Relaxed surfaces of MnNaMo7Sr5Ca2O32 (P2)

Miller indices refer to the conventional cell with roughly a = 5.3 Å, b = 23.4 Å, c = 5.3 Å, beta = 90.0°. A slab's termination, or an adsorbate's site, needn't be the most stable one. Unless it was free, the lattice is the bulk crystal's, which may come from another functional.

A (010) slab (2 Ca, 1 Mn, 7 Mo, 1 Na, 32 O and 5 Sr atoms), relaxed in r2SCAN+rVV10 with the first 28 atoms held:
48
Lattice="5.3091 0 0 -0.0095 5.3202 0 0 0 37.7921" pbc="T T F"
O 3.382 1.382 12.663
O 1.917 3.938 12.663
O 0.717 1.401 13.741
O 4.583 3.919 13.741
Sr 2.655 0 14.684
Mo -0.005 2.66 14.752
O 4 1.917 15.707
O 1.3 3.403 15.707
O 1.223 0.803 16.643
O 4.076 4.517 16.643
Mo 0 0 17.638
Ca 2.65 2.66 17.58
O 4.471 1.275 18.569
O 0.829 4.046 18.569
O 1.816 1.275 19.389
O 3.484 4.045 19.389
Mo 2.655 0 20.319
Ca -0.005 2.66 20.377
O 3.876 0.803 21.316
O 1.423 4.517 21.316
O 1.342 1.919 22.25
O 3.958 3.401 22.25
Mo 2.65 2.66 23.201
Sr 0 0 23.279
O 3.364 1.399 24.214
O 1.935 3.921 24.214
O 0.712 1.354 25.313
O 4.588 3.966 25.313
O 1.843 1.184 7.763
O 3.457 4.136 7.763
Sr -0.005 2.66 8.719
Mo 2.655 0 8.766
O 3.94 0.833 9.699
O 1.359 4.487 9.699
O 1.379 1.887 10.71
O 3.921 3.433 10.71
Sr 0 0 11.704
Mo 2.65 2.66 11.679
Sr 2.655 0 26.261
Mo -0.005 2.66 26.28
O 4.001 1.956 27.24
O 1.299 3.364 27.24
O 1.134 0.715 28.35
O 4.165 4.605 28.35
Na 2.65 2.66 28.99
Mn 0 0 29.252
O 4.608 1.092 30.16
O 0.691 4.229 30.16

A (010) slab (2 Ca, 1 Mn, 7 Mo, 1 Na, 32 O and 5 Sr atoms), relaxed in r2SCAN+rVV10 with the first 28 atoms held:
48
Lattice="5.3091 0 0 -0.0095 5.3202 0 0 0 37.8069" pbc="T T F"
O 3.952 0.733 12.502
O 1.348 4.588 12.502
O 1.374 1.919 13.553
O 3.925 3.401 13.553
Sr 0 0 14.543
Mo 2.65 2.66 14.533
O 3.382 1.382 15.513
O 1.917 3.938 15.513
O 0.717 1.401 16.592
O 4.583 3.919 16.592
Sr 2.655 0 17.535
Mo -0.005 2.66 17.602
O 4 1.917 18.557
O 1.3 3.403 18.557
O 1.223 0.803 19.493
O 4.076 4.517 19.493
Ca 2.65 2.66 20.43
Mo 0 0 20.489
O 4.471 1.275 21.419
O 0.829 4.046 21.419
O 1.816 1.275 22.239
O 3.484 4.045 22.239
Mo 2.655 0 23.169
Ca -0.005 2.66 23.227
O 3.876 0.803 24.166
O 1.423 4.517 24.166
O 1.342 1.919 25.101
O 3.958 3.401 25.101
O 1.092 0.701 7.638
O 4.208 4.619 7.638
Mn 0 0 8.546
Na 2.65 2.66 8.816
O 4.593 1.135 9.446
O 0.706 4.185 9.446
O 1.948 1.297 10.567
O 3.351 4.023 10.567
Mo 2.655 0 11.534
Sr -0.005 2.66 11.527
Sr 0 0 26.122
Mo 2.65 2.66 26.054
O 3.394 1.405 27.059
O 1.906 3.915 27.059
O 0.807 1.361 28.123
O 4.493 3.959 28.123
Sr 2.655 0 29.067
Mo -0.005 2.66 29.054
O 4.106 1.858 30.048
O 1.194 3.462 30.048

A (010) slab (4 Ca, 2 Mn, 14 Mo, 2 Na, 64 O and 10 Sr atoms), relaxed in r2SCAN+rVV10 with the first 52 atoms held:
96
Lattice="5.3091 0 0 -0.0095 5.3202 0 0 0 61.2178" pbc="T T F"
O 4.471 1.275 18.569
O 0.829 4.046 18.569
O 1.816 1.275 19.389
O 3.484 4.045 19.389
Mo 2.655 0 20.319
Ca -0.005 2.66 20.377
O 3.876 0.803 21.316
O 1.423 4.517 21.316
O 1.342 1.919 22.25
O 3.958 3.401 22.25
Mo 2.65 2.66 23.201
Sr 0 0 23.279
O 3.364 1.399 24.214
O 1.935 3.921 24.214
O 0.712 1.354 25.313
O 4.588 3.966 25.313
Sr 2.655 0 26.238
Mo -0.005 2.66 26.286
O 4.001 1.971 27.257
O 1.298 3.349 27.257
O 1.128 0.678 28.275
O 4.171 4.642 28.275
Mn 0 0 29.184
Na 2.65 2.66 29.188
O 4.631 1.129 30.092
O 0.668 4.191 30.092
O 1.963 1.296 31.126
O 3.337 4.024 31.126
Mo 2.655 0 32.103
Sr -0.005 2.66 32.123
O 3.952 0.733 33.078
O 1.348 4.588 33.078
O 1.374 1.919 34.129
O 3.925 3.401 34.129
Sr 0 0 35.118
Mo 2.65 2.66 35.109
O 3.382 1.382 36.089
O 1.917 3.938 36.089
O 0.717 1.401 37.167
O 4.583 3.919 37.167
Sr 2.655 0 38.11
Mo -0.005 2.66 38.178
O 4 1.917 39.132
O 1.3 3.403 39.132
O 1.223 0.803 40.069
O 4.076 4.517 40.069
Ca 2.65 2.66 41.005
Mo 0 0 41.064
O 4.471 1.275 41.995
O 0.829 4.046 41.995
O 1.816 1.275 42.815
O 3.484 4.045 42.815
O 1.838 1.177 7.761
O 3.462 4.144 7.761
Sr -0.005 2.66 8.709
Mo 2.655 0 8.768
O 3.936 0.843 9.7
O 1.364 4.477 9.7
O 1.378 1.872 10.69
O 3.922 3.448 10.69
Mo 2.65 2.66 11.649
Sr 0 0 11.701
O 3.387 1.405 12.651
O 1.913 3.915 12.651
O 0.713 1.396 13.747
O 4.587 3.924 13.747
Sr 2.655 0 14.679
Mo -0.005 2.66 14.755
O 3.997 1.918 15.707
O 1.302 3.402 15.707
O 1.223 0.802 16.642
O 4.076 4.518 16.642
Mo 0 0 17.638
Ca 2.65 2.66 17.58
Mo 2.655 0 43.744
Ca -0.005 2.66 43.804
O 3.877 0.803 44.741
O 1.423 4.517 44.741
O 1.344 1.919 45.679
O 3.956 3.401 45.679
Mo 2.65 2.66 46.633
Sr 0 0 46.701
O 3.368 1.399 47.644
O 1.931 3.921 47.644
O 0.723 1.357 48.727
O 4.577 3.963 48.727
Sr 2.655 0 49.685
Mo -0.005 2.66 49.691
O 4.006 1.954 50.656
O 1.294 3.367 50.656
O 1.135 0.715 51.772
O 4.165 4.605 51.772
Na 2.65 2.66 52.406
Mn 0 0 52.674
O 4.609 1.092 53.581
O 0.691 4.228 53.581

A (010) slab (4 Ca, 2 Mn, 14 Mo, 2 Na, 64 O and 10 Sr atoms), relaxed in r2SCAN+rVV10 with the first 52 atoms held:
96
Lattice="5.3091 0 0 -0.0095 5.3202 0 0 0 61.2326" pbc="T T F"
O 4 1.917 18.557
O 1.3 3.403 18.557
O 1.223 0.803 19.493
O 4.076 4.517 19.493
Ca 2.65 2.66 20.43
Mo 0 0 20.489
O 4.471 1.275 21.419
O 0.829 4.046 21.419
O 1.816 1.275 22.239
O 3.484 4.045 22.239
Mo 2.655 0 23.169
Ca -0.005 2.66 23.227
O 3.876 0.803 24.166
O 1.423 4.517 24.166
O 1.342 1.919 25.101
O 3.958 3.401 25.101
Sr 0 0 26.129
Mo 2.65 2.66 26.051
O 3.364 1.399 27.064
O 1.935 3.921 27.064
O 0.712 1.354 28.163
O 4.588 3.966 28.163
Sr 2.655 0 29.089
Mo -0.005 2.66 29.136
O 4.001 1.971 30.107
O 1.298 3.349 30.107
O 1.128 0.678 31.126
O 4.171 4.642 31.126
Mn 0 0 32.034
Na 2.65 2.66 32.039
O 4.631 1.129 32.942
O 0.668 4.191 32.942
O 1.963 1.296 33.976
O 3.337 4.024 33.976
Mo 2.655 0 34.953
Sr -0.005 2.66 34.973
O 3.952 0.733 35.928
O 1.348 4.588 35.928
O 1.374 1.919 36.979
O 3.925 3.401 36.979
Sr 0 0 37.968
Mo 2.65 2.66 37.959
O 3.382 1.382 38.939
O 1.917 3.938 38.939
O 0.717 1.401 40.017
O 4.583 3.919 40.017
Sr 2.655 0 40.96
Mo -0.005 2.66 41.028
O 4 1.917 41.982
O 1.3 3.403 41.982
O 1.223 0.803 42.919
O 4.076 4.517 42.919
O 1.093 0.7 7.64
O 4.207 4.62 7.64
Mn 0 0 8.547
Na 2.65 2.66 8.825
O 4.595 1.137 9.447
O 0.705 4.184 9.447
O 1.946 1.292 10.576
O 3.353 4.028 10.576
Mo 2.655 0 11.548
Sr -0.005 2.66 11.528
O 3.949 0.743 12.514
O 1.35 4.577 12.514
O 1.374 1.916 13.549
O 3.925 3.405 13.549
Sr 0 0 14.548
Mo 2.65 2.66 14.527
O 3.382 1.384 15.511
O 1.918 3.936 15.511
O 0.716 1.4 16.593
O 4.583 3.92 16.593
Sr 2.655 0 17.534
Mo -0.005 2.66 17.603
Mo 0 0 43.915
Ca 2.65 2.66 43.856
O 4.472 1.275 44.846
O 0.828 4.045 44.846
O 1.817 1.277 45.668
O 3.482 4.043 45.668
Mo 2.655 0 46.596
Ca -0.005 2.66 46.658
O 3.882 0.8 47.589
O 1.418 4.52 47.589
O 1.361 1.916 48.539
O 3.938 3.405 48.539
Mo 2.65 2.66 49.509
Sr 0 0 49.553
O 3.407 1.404 50.505
O 1.893 3.916 50.505
O 0.814 1.364 51.551
O 4.485 3.956 51.551
Sr 2.655 0 52.507
Mo -0.005 2.66 52.481
O 4.112 1.856 53.479
O 1.188 3.465 53.479
